Relaxed structures from a DFT study of interstitial H near the interface of Si4O5N2 on Si(001)

They can include metastable forms and reference structures, such as a clean host or a free molecule. Learned potentials proposed many of the starting structures, and made any amorphous part.

A periodic cell (H6N22O54Si154), relaxed in r2SCAN:
236
Lattice="11.5491 0 0 0 11.5491 0 -0.5436 -0.5228 28.8671" pbc="T T T"
O 10.91 7.291 0.158
O 3.294 11.339 0.316
O 0.389 11.364 0.298
Si 10.293 11.429 0.489
Si 9.297 3.847 0.568
O 5.143 6.028 0.595
Si 4.566 7.54 0.65
Si 4.938 11.255 0.615
Si 2.193 3.562 0.657
Si 5.194 3.285 0.829
Si 9.464 7.452 0.995
Si 2.263 7.597 1.008
Si 1.838 11.363 1.117
Si 9.547 1.796 1.813
O 5.532 8.077 1.849
Si 9.538 9.588 1.949
Si 5.46 5.241 2.041
Si 1.779 5.535 2.02
Si 5.47 1.458 2.138
Si 1.822 1.837 2.238
Si 9.366 5.524 2.226
Si 5.514 9.672 2.285
Si 1.803 9.433 2.373
Si 7.565 1.732 3.266
Si 11.333 1.873 3.419
Si 7.376 5.615 3.418
Si 11.385 5.572 3.432
Si 7.599 9.665 3.383
Si 3.631 5.57 3.507
Si 11.32 9.47 3.509
Si 3.679 1.734 3.635
Si 3.668 9.58 3.739
Si 7.467 3.663 4.741
Si 7.472 7.625 4.703
Si 7.556 -0.055 4.819
Si 11.328 7.516 4.814
Si 11.335 11.461 4.788
Si 3.668 3.699 4.92
Si 11.344 3.72 4.874
Si 3.672 7.526 4.874
Si 3.612 -0.09 5.056
Si 9.375 7.555 6.139
Si 5.628 -0.109 6.225
Si 9.444 -0.089 6.198
Si 1.715 3.7 6.248
Si 5.61 3.689 6.223
Si 9.373 3.721 6.184
Si 1.707 7.553 6.189
Si 5.612 7.574 6.186
Si 1.638 -0.098 6.261
Si 1.674 9.491 7.544
Si 9.4 9.499 7.518
Si 1.687 1.796 7.623
Si 5.587 1.781 7.599
Si 9.41 1.804 7.588
Si 5.609 5.647 7.558
Si 1.708 5.652 7.587
Si 9.364 5.664 7.557
Si 5.579 9.499 7.558
Si 3.643 1.77 8.933
Si 3.662 5.665 8.928
Si 11.308 5.655 8.925
Si 3.612 9.517 8.883
Si 7.492 9.517 8.925
Si 11.314 9.504 8.905
Si 7.485 1.776 8.963
Si 11.325 1.794 8.97
Si 7.473 5.678 8.978
Si 11.329 -0.151 10.323
Si 3.615 -0.15 10.303
Si 3.658 3.704 10.261
Si 7.495 3.712 10.279
Si 11.338 3.721 10.293
Si 3.608 7.629 10.282
Si 7.429 7.64 10.329
Si 11.304 7.608 10.271
Si 7.456 -0.144 10.351
Si 1.741 3.686 11.624
Si 5.576 3.74 11.625
Si 9.409 3.659 11.627
Si 1.674 7.574 11.648
Si 9.387 7.615 11.628
Si 1.718 -0.171 11.704
Si 5.493 -0.138 11.72
Si 9.402 -0.143 11.685
Si 5.475 7.771 11.712
Si 9.442 5.627 12.855
Si 5.518 5.751 12.851
Si 1.72 1.78 13.037
Si 5.569 1.814 13.009
Si 1.718 5.612 12.957
Si 9.436 1.767 13.063
Si 1.673 9.456 13.101
Si 9.311 9.498 13.059
Si 5.379 9.651 13.324
Si 7.486 5.789 14.071
Si -0.241 5.44 14.252
Si 3.671 5.773 14.273
Si -0.175 1.706 14.442
Si 7.478 1.741 14.387
Si 3.662 1.981 14.359
Si 11.249 9.418 14.363
Si 7.448 9.641 14.54
Si 3.331 9.488 14.829
Si 7.321 3.863 15.313
Si -0.15 7.374 15.514
Si 7.504 7.566 15.62
Si 3.598 3.935 15.677
Si -0.099 -0.26 15.777
Si -0.278 3.6 15.833
Si 3.698 7.446 15.924
Si 7.659 -0.011 16.041
Si 3.691 0.877 16.384
Si 2.01 10.938 16.728
Si 9.068 3.859 16.768
Si 5.612 4.435 16.818
Si 9.484 7.087 16.777
Si 1.648 6.834 16.923
Si 1.685 4.36 17.03
Si 5.773 6.789 16.979
Si 9.749 -0.074 17.445
Si 5.665 0.014 17.357
H 3.534 2.005 17.371
N 9.294 5.433 17.407
O 8.338 2.801 17.852
O 5.382 10.082 18.101
O 1.356 7.764 18.247
O 6.008 3.9 18.357
N 9.815 7.618 18.412
O 9.538 10.21 18.441
O 10.236 1.106 18.497
O 2.02 3.684 18.496
O 6.289 6.968 18.534
N 5.841 1.266 18.587
Si 6.956 2.616 18.697
Si 9.732 5.993 18.941
Si 1.929 -0.201 19.22
O 11.155 5.404 19.447
Si 9.444 8.922 19.417
O 3.468 8.605 19.491
Si 4.483 9.883 19.47
N 3.627 -0.153 19.565
N 1.12 1.378 19.739
Si 1.861 8.293 19.679
Si 4.608 1.26 19.83
Si 1.974 2.96 19.948
Si 7.177 7.062 19.892
Si 10.939 1.269 19.964
N 7.854 8.662 19.999
N 1.258 9.913 20.045
N 8.515 5.913 20.12
O 7.438 2.408 20.224
N 3.518 2.467 20.556
O 1.431 7.012 20.676
O 5.465 9.675 20.734
O 7.593 -0.296 20.806
Si 0.486 5.626 20.802
O 10.428 8.998 20.759
O 10.693 -0.046 20.859
O 10.254 2.445 20.868
O 1.336 4.189 20.918
H 6.195 6.853 20.956
Si 7.06 9.742 21.045
Si -0.027 10.156 21.164
Si 7.089 1.188 21.274
N 5.402 1.127 21.407
Si 9.051 5.617 21.722
N 10.792 5.837 22.019
H 2.919 0.492 22.084
Si 3.894 1.588 22.086
Si 9.341 2.633 22.231
O 8.698 4.113 22.192
O 8.095 1.604 22.474
O 8.127 6.658 22.559
O 7.333 9.246 22.579
O 0.591 10.357 22.661
Si 7.249 7.793 23.301
O 5.658 7.413 23.36
O 10.265 2.442 23.537
O 3.93 2.048 23.652
Si 10.983 6.145 23.71
H 1.239 4.672 23.765
O 10.819 7.732 24.059
Si 1.037 10.873 24.16
H 7.088 4.359 24.338
N 0.879 5.446 24.31
O 3.241 8.079 24.331
O 2.543 -0.088 24.379
O 9.664 5.523 24.451
O 0.084 0.535 24.63
Si 4.723 7.502 24.68
Si 3.592 1.036 24.923
Si 10.521 1.661 24.926
N 7.85 7.741 24.907
N 0.892 9.469 25.121
N 7.12 4.941 25.164
Si 8.398 6.075 25.307
Si 10.917 8.743 25.332
O 4.937 0.282 25.418
O 4.612 6.018 25.366
O 9.801 9.906 25.424
Si 2.211 8.488 25.539
O 9.227 0.918 25.563
N 5.391 8.614 25.814
O 11.016 2.775 25.978
Si 1.356 5.539 25.967
Si 7.074 8.829 26.02
N 7.284 10.553 26.014
O 3.037 1.939 26.147
Si 5.742 5.135 26.162
O 1.821 7.066 26.215
Si 8.914 11.02 26.222
O 2.483 4.46 26.395
Si 5.946 -0.08 26.654
O 10.889 7.904 26.71
O 2.972 9.368 26.65
N 5.102 3.666 26.794
N 8.876 6.148 26.935
Si 3.407 3.281 27.019
N 0.01 5.248 27.011
Si 4.468 9.096 27.167
O 6.503 1.295 27.312
Si -0.393 3.608 27.348
O 6.298 6.03 27.41
Si 10.463 6.505 27.421
O 7.468 8.379 27.538
O 9.234 11.034 27.818
Si 6.082 2.75 27.932
Si 7.631 6.792 27.936
N 5.104 10.539 27.877
O 0.722 2.825 28.204
O 4.391 7.887 28.22
O 9.888 3.589 28.318
O 7.429 3.456 28.479
H 1.199 7.319 28.521
N 3.189 2.99 28.735

A periodic cell (H13N44O108Si308, charge +1), relaxed in HSE06:
473
Lattice="11.5491 11.5491 0 -11.5491 11.5491 0 -0.5436 -0.5228 28.8671" pbc="T T T"
O -0.635 7.28 0.165
O -0.636 18.832 0.163
O -8.248 11.319 0.349
O 3.301 11.319 0.348
O -11.159 11.353 0.331
O 0.391 11.353 0.331
Si -1.25 11.418 0.523
Si 10.299 11.417 0.523
Si -2.25 3.829 0.574
O 5.152 6.03 0.615
Si -6.607 11.247 0.636
Si 4.942 11.248 0.633
Si -2.25 15.381 0.578
O 5.15 17.578 0.616
Si 2.195 3.564 0.666
Si -6.976 7.537 0.68
Si 4.575 7.538 0.678
Si 2.194 15.113 0.666
Si -6.367 14.839 0.834
Si 5.18 14.838 0.833
Si -2.075 7.444 1.003
Si 2.276 7.584 1.04
Si -2.077 18.995 1
Si 2.274 19.133 1.042
Si -9.705 11.351 1.14
Si 1.844 11.351 1.14
Si -1.984 13.337 1.831
Si 9.565 13.336 1.831
O -5.995 8.073 1.864
O 5.556 8.074 1.862
Si 1.796 5.524 2.043
Si -1.993 9.574 1.972
Si 9.556 9.574 1.973
Si 1.796 17.072 2.044
Si -6.066 13.009 2.14
Si 5.483 13.008 2.139
Si -6.081 16.786 2.054
Si 5.467 16.785 2.053
Si -2.168 5.512 2.228
Si -9.706 13.379 2.245
Si 1.843 13.379 2.244
Si -2.17 17.065 2.23
Si -6.015 9.664 2.302
Si 5.535 9.665 2.3
Si 1.817 9.422 2.395
Si 1.817 20.972 2.396
Si -3.967 13.27 3.268
Si 7.582 13.27 3.268
Si -0.19 1.861 3.422
Si -4.155 5.601 3.423
Si -0.148 5.558 3.435
Si -3.93 9.65 3.397
Si 7.619 9.651 3.396
Si -0.19 13.409 3.422
Si -0.149 17.107 3.436
Si -4.156 17.151 3.425
Si 3.649 5.561 3.52
Si -0.21 9.453 3.525
Si 3.649 17.111 3.521
Si -0.21 21.002 3.526
Si -7.847 13.273 3.64
Si 3.702 13.274 3.639
Si 3.69 9.567 3.75
Si -7.86 9.567 3.751
Si -4.049 7.608 4.708
Si 7.501 7.609 4.709
Si -4.05 15.197 4.739
Si 7.499 15.197 4.739
Si -0.194 7.496 4.819
Si -0.184 11.448 4.787
Si 11.366 11.449 4.788
Si -3.966 11.483 4.822
Si 7.585 11.484 4.821
Si -0.192 19.045 4.819
Si -0.169 3.705 4.866
Si 3.699 7.515 4.881
Si -7.846 15.234 4.923
Si 3.702 15.235 4.923
Si -0.17 15.253 4.866
Si 3.7 19.064 4.883
Si -7.905 11.449 5.06
Si 3.644 11.45 5.058
Si -2.142 7.533 6.139
Si -2.14 19.082 6.138
Si -2.133 3.702 6.164
Si 1.749 3.684 6.239
Si 1.736 7.534 6.189
Si -5.906 7.557 6.188
Si 5.643 7.557 6.186
Si -5.888 11.426 6.224
Si -2.07 11.444 6.191
Si 5.661 11.428 6.222
Si 9.48 11.446 6.192
Si -5.901 15.221 6.219
Si -2.134 15.249 6.165
Si 1.749 15.234 6.239
Si 5.648 15.223 6.219
Si 1.737 19.084 6.191
Si -9.881 11.436 6.257
Si 1.668 11.436 6.254
Si -2.129 5.63 7.54
Si -2.105 9.481 7.508
Si 1.711 9.476 7.533
Si 5.622 9.484 7.549
Si 9.45 9.481 7.506
Si -2.125 17.179 7.539
Si 1.713 21.026 7.536
Si 1.726 1.782 7.612
Si -5.898 5.629 7.553
Si 1.748 5.63 7.578
Si -5.928 9.483 7.554
Si -5.92 13.316 7.594
Si -2.092 13.341 7.568
Si 1.726 13.331 7.61
Si 5.63 13.318 7.592
Si 9.459 13.345 7.568
Si -5.897 17.177 7.551
Si 1.749 17.179 7.579
Si -4.012 5.635 8.947
Si -0.193 5.635 8.921
Si 3.702 5.634 8.91
Si -7.897 9.499 8.868
Si -4.007 9.493 8.91
Si -0.191 9.491 8.896
Si 3.652 9.502 8.862
Si 7.545 9.494 8.902
Si -7.867 13.303 8.917
Si -4.008 13.306 8.938
Si 3.682 13.307 8.914
Si 7.543 13.316 8.935
Si -4.011 17.18 8.943
Si -0.191 17.185 8.922
Si 3.702 17.186 8.914
Si -0.187 21.039 8.9
Si -0.181 1.783 8.955
Si -0.183 13.332 8.952
Si -7.885 7.601 10.25
Si 3.665 7.602 10.241
Si -0.167 -0.156 10.307
Si -4.024 3.686 10.27
Si -0.172 3.7 10.287
Si -4.015 7.586 10.279
Si -0.177 7.593 10.261
Si 7.542 7.586 10.269
Si -7.885 11.384 10.281
Si -4.024 11.393 10.321
Si -0.176 11.393 10.303
Si 3.663 11.386 10.274
Si 7.538 11.397 10.305
Si -7.861 15.228 10.253
Si -4.016 15.23 10.263
Si -0.167 15.249 10.285
Si 3.689 15.229 10.254
Si -0.168 19.141 10.266
Si -2.108 3.645 11.608
Si 1.774 3.661 11.626
Si -2.082 7.611 11.624
Si 1.748 7.569 11.632
Si -5.964 7.668 11.604
Si 5.59 7.668 11.589
Si 5.579 11.412 11.636
Si -5.94 15.224 11.607
Si -2.103 15.193 11.604
Si 1.777 15.216 11.625
Si 5.602 15.239 11.619
Si 1.751 19.116 11.647
Si -2.08 19.16 11.62
Si -9.78 11.383 11.682
Si -5.983 11.395 11.662
Si -2.09 11.399 11.678
Si 1.763 11.394 11.671
Si 9.464 11.399 11.673
Si -2.066 5.614 12.83
Si -6.009 5.699 12.833
Si 5.568 5.69 12.805
Si -2.049 17.162 12.822
Si 1.748 5.601 12.937
Si -2.106 1.764 13.046
Si -5.983 13.316 13.016
Si -2.101 13.315 13.048
Si 1.747 13.315 13.048
Si 5.57 13.317 13.009
Si 1.765 17.144 12.953
Si 1.75 1.763 13.054
Si -9.739 9.467 13.074
Si -5.931 9.53 13.109
Si -2.102 9.499 13.071
Si 1.796 9.471 13.053
Si 5.654 9.546 13.07
Si 9.463 9.5 13.063
Si -4.033 5.774 14.024
Si -4.015 17.313 14.012
Si -0.21 5.431 14.239
Si 3.709 5.652 14.245
Si -0.202 16.991 14.238
Si 3.702 17.233 14.298
Si -0.183 1.698 14.426
Si -0.147 9.456 14.39
Si -4.063 13.273 14.373
Si -0.18 13.27 14.429
Si 7.484 13.28 14.375
Si -7.877 13.375 14.437
Si 3.673 13.381 14.419
Si -0.143 20.971 14.393
Si -7.833 9.468 14.524
Si -3.993 9.632 14.514
Si 3.733 9.553 14.453
Si 7.573 9.642 14.502
Si -4.231 3.867 15.275
Si -4.211 15.409 15.271
Si -0.211 7.381 15.484
Si -0.096 18.912 15.519
Si -3.944 19.095 15.538
Si -4.05 7.543 15.568
Si 4.038 7.529 15.644
Si 3.612 3.84 15.744
Si 3.601 15.37 15.733
Si -0.298 3.597 15.818
Si -11.733 11.312 15.806
Si -0.189 11.336 15.81
Si -7.818 11.46 15.816
Si 3.733 11.485 15.816
Si -0.263 15.171 15.824
Si -7.807 7.476 15.867
Si -3.935 11.542 16.057
Si 7.623 11.544 16.054
H 2.824 7.324 16.632
Si -2.507 3.857 16.75
Si -2.479 15.413 16.743
Si -2.124 7.071 16.775
Si -5.91 15.99 16.788
Si 5.611 15.993 16.787
Si -2.021 18.624 16.77
Si -5.776 6.793 16.947
Si 5.912 6.776 16.927
Si 1.703 18.425 16.923
Si -9.806 11.74 17.021
Si 1.742 11.738 17.025
H -9.834 13.242 17.006
H 1.726 13.237 17.024
Si 1.666 4.289 17.069
Si 1.346 6.753 17.067
Si 1.7 15.923 17.059
Si -5.979 11.518 17.315
Si 5.576 11.514 17.307
N -2.258 5.419 17.422
N -2.25 16.979 17.412
Si -1.88 11.518 17.474
Si 9.68 11.51 17.474
O -3.265 2.749 17.766
O -3.257 14.31 17.759
O -6.193 10.124 18.21
O 5.34 10.109 18.182
O 1.391 19.385 18.224
O 1.283 7.816 18.286
O -5.509 15.501 18.332
O 6.027 15.491 18.328
N -1.813 7.637 18.398
O -2.084 10.232 18.442
O 9.468 10.23 18.446
N -5.911 12.904 18.426
N 5.638 12.888 18.428
N -1.783 19.185 18.406
O -1.307 1.112 18.533
O -5.245 6.972 18.493
O 6.326 6.991 18.489
O -1.314 12.665 18.534
O 1.977 15.254 18.54
O 1.979 3.684 18.555
Si -4.65 14.145 18.599
Si 6.885 14.141 18.602
Si -1.86 6.017 18.955
Si -1.847 17.561 18.95
Si -2.177 8.945 19.413
Si -9.706 11.498 19.36
Si 1.839 11.499 19.365
Si -2.158 20.49 19.417
O -0.408 5.491 19.458
O 3.389 8.665 19.509
Si 4.414 9.935 19.529
O -0.418 17.004 19.464
O -8.13 8.674 19.561
Si -7.124 9.949 19.554
N 3.553 11.441 19.605
N -7.992 11.453 19.61
Si 1.793 8.377 19.725
Si 1.815 19.921 19.682
Si -7.014 12.876 19.796
Si 4.531 12.865 19.794
Si -4.413 7.068 19.885
N 1.04 13.036 19.944
Si -4.392 18.619 19.89
Si -0.687 1.31 20.041
N 1.038 1.482 19.953
Si 1.913 3.026 20.046
N -3.757 8.672 20.017
N 7.807 8.672 20.018
N -10.358 9.99 20.043
Si -0.686 12.868 20.037
Si 1.918 14.59 20.023
N -3.065 5.932 20.134
N 1.189 9.992 20.07
O -4.142 13.856 20.095
O 7.39 13.86 20.101
N -3.057 17.479 20.128
N -8.075 14.07 20.582
N 3.474 14.066 20.567
O 1.369 7.101 20.713
O -1.173 9.026 20.737
O 1.361 18.654 20.674
O -1.164 20.572 20.745
Si 0.438 5.708 20.837
O -6.141 9.714 20.812
O 5.4 9.683 20.78
O -3.995 11.245 20.827
O 7.535 11.243 20.816
Si 0.445 17.259 20.82
O -1.408 2.48 20.905
H -5.419 6.84 20.925
H 6.134 6.838 20.912
O -0.946 11.536 20.901
O 10.608 11.528 20.905
O -1.401 14.036 20.906
O 1.309 4.295 20.963
O 1.322 15.848 20.961
Si -4.541 9.744 21.081
Si 7 9.738 21.068
Si -0.109 10.193 21.188
Si -4.502 12.737 21.234
Si 7.034 12.733 21.234
Si -0.091 21.736 21.178
N -6.181 12.719 21.337
N 5.355 12.706 21.34
Si -2.544 5.648 21.744
Si -2.532 17.202 21.739
N -0.808 5.878 22.037
N -0.797 17.435 22.032
H -8.635 12.055 22.09
H 2.892 12.064 22.081
Si -7.667 13.154 22.081
Si 3.868 13.156 22.074
O -2.918 4.151 22.216
O -2.909 15.708 22.217
Si -2.304 2.664 22.271
Si -2.296 14.221 22.272
O -3.563 13.216 22.453
O 7.98 13.205 22.451
O -3.47 18.246 22.549
O -3.474 6.69 22.56
O -4.246 9.261 22.608
O 7.283 9.261 22.599
O -10.997 10.366 22.663
O 0.525 10.368 22.676
Si -4.338 7.811 23.328
Si 7.208 7.81 23.321
O -5.923 7.43 23.377
O 5.624 7.421 23.374
O -1.396 2.436 23.576
O -7.593 13.587 23.648
O 3.945 13.587 23.642
O -1.389 13.985 23.576
Si -0.601 6.166 23.732
H 1.236 16.275 23.742
Si -0.596 17.721 23.726
H 1.21 4.697 23.755
O -0.755 7.746 24.089
O -0.755 19.3 24.088
Si -10.542 10.887 24.16
Si 1 10.888 24.168
N 0.844 5.455 24.314
O -8.325 8.086 24.35
O 3.223 8.083 24.348
N 0.847 17.01 24.315
H -4.479 4.371 24.356
O -1.924 5.541 24.449
O -9.043 11.496 24.368
O 2.503 11.492 24.365
H -4.476 15.922 24.354
O -1.921 17.096 24.442
O 0.04 0.543 24.611
O 0.042 12.096 24.628
Si -6.847 7.51 24.704
Si 4.702 7.507 24.702
N -3.732 7.749 24.927
Si -7.966 12.588 24.921
Si 3.578 12.589 24.917
N -3.733 19.301 24.919
Si -1.068 1.657 24.951
Si -1.07 13.209 24.955
N 0.878 9.481 25.129
N 0.879 21.033 25.127
N -4.445 4.953 25.18
N -4.442 16.505 25.177
Si -3.176 6.091 25.323
Si -3.173 17.644 25.317
O -6.944 6.028 25.386
O 4.605 6.027 25.388
Si -0.644 8.753 25.363
O -6.644 11.808 25.429
O 4.903 11.811 25.425
Si -0.642 20.306 25.361
O -1.766 9.905 25.467
O 9.783 9.906 25.468
Si -9.357 8.495 25.552
Si 2.192 8.492 25.551
O -2.343 12.46 25.617
O 9.211 12.461 25.621
N -6.18 8.617 25.84
N 5.368 8.618 25.834
O -0.538 2.767 25.986
Si 1.338 5.54 25.968
Si -4.5 8.831 26.049
Si 7.049 8.833 26.042
N -4.284 10.552 26.045
N 7.265 10.555 26.04
O -0.551 14.321 25.992
Si 1.34 17.092 25.968
O -8.507 13.507 26.135
O 3.039 13.507 26.132
Si -5.816 5.146 26.181
O 1.798 7.066 26.213
Si -5.812 16.695 26.18
O 1.803 18.618 26.217
Si -2.654 11.011 26.269
Si 8.894 11.012 26.269
O 2.469 4.464 26.393
O 2.469 16.015 26.393
O -0.656 7.906 26.732
O -8.599 9.365 26.67
O 2.95 9.36 26.669
Si -5.631 11.464 26.666
Si 5.916 11.465 26.662
O -0.652 19.46 26.731
N -6.452 15.227 26.808
N 5.094 15.227 26.807
N -2.679 6.164 26.942
N -2.676 17.718 26.936
N -0.005 5.244 27.01
Si -8.147 14.842 27.019
Si 3.4 14.841 27.018
N -0.004 16.797 27.009
Si -7.105 9.097 27.192
Si 4.445 9.096 27.188
O -5.086 12.845 27.312
O 6.462 12.846 27.309
Si -0.404 3.605 27.355
O -5.25 6.03 27.43
Si -1.09 6.505 27.43
Si -0.405 15.16 27.358
O -5.247 17.579 27.429
Si -1.088 18.059 27.427
O -4.099 8.378 27.56
O 7.45 8.381 27.554
N -6.462 10.536 27.894
N 5.086 10.537 27.89
O -2.329 11.014 27.86
O 9.217 11.013 27.861
Si -5.482 14.299 27.941
Si 6.065 14.299 27.94
Si -3.916 18.348 27.945
Si -3.919 6.796 27.95
O 0.706 2.838 28.228
O 4.372 7.896 28.249
O 0.706 14.389 28.227
O -1.681 3.578 28.309
O -7.181 7.897 28.252
O -1.677 15.141 28.319
O -4.131 3.423 28.509
H 1.215 7.291 28.55
O -4.128 14.971 28.508
H 1.214 18.841 28.551
N -8.367 14.545 28.734
N 3.181 14.543 28.733
